Relaxed surfaces of SrLaIn (P63/mmc)

Miller indices refer to the conventional cell with roughly a = 5.8 Å, c = 7.5 Å. A slab's termination, or an adsorbate's site, needn't be the most stable one. Unless it was free, the lattice is the bulk crystal's, which may come from another functional.

A (0001) slab with Sr beyond the crystal's formula (3 In, 3 La and 4 Sr atoms), relaxed in r2SCAN:
10
Lattice="5.7028 0 0 -2.8514 4.9388 0 0 0 26.7331" pbc="T T F"
Sr 0 0 7.6
In 2.851 1.646 9.602
La 0 3.293 9.933
Sr 0 0 11.462
La 2.851 1.646 13.367
In 0 3.293 13.367
Sr 0 0 15.271
La 0 3.293 16.8
In 2.851 1.646 17.131
Sr 0 0 19.133

A (0001) slab with In2Sr3 beyond the crystal's formula (4 In, 2 La and 5 Sr atoms), relaxed in r2SCAN:
11
Lattice="5.7028 0 0 -2.8514 4.9388 0 0 0 26.7331" pbc="T T F"
Sr 0 3.293 7.411
In 2.851 1.646 8.27
Sr 0 0 9.453
La 2.851 1.646 11.519
In 0 3.293 11.602
Sr 0 0 13.367
In 2.851 1.646 15.131
La 0 3.293 15.215
Sr 0 0 17.28
In 0 3.293 18.464
Sr 2.851 1.646 19.322

A (0001) slab (8 In, 8 La and 8 Sr atoms), relaxed in r2SCAN:
24
Lattice="5.7028 0 0 0 9.8775 0 0 0 30.4308" pbc="T T F"
Sr 0 9.71 7.802
In 2.851 1.55 9.669
La 0 3.365 9.807
In 0 6.661 9.98
La 2.851 8.146 10.061
Sr 2.851 4.856 11.312
Sr 0 0.073 11.502
In 0 3.279 13.288
La 2.851 1.658 13.43
La 0 6.566 13.368
In 2.851 8.244 13.463
Sr 0 0 15.215
Sr 2.851 4.939 15.215
In 2.851 1.634 16.968
La 2.851 8.22 17
La 0 3.312 17.063
In 0 6.599 17.143
Sr 0 9.805 18.928
Sr 2.851 5.022 19.119
La 2.851 1.731 20.37
In 0 3.217 20.451
La 0 6.512 20.624
In 2.851 8.327 20.762
Sr 0 0.168 22.628
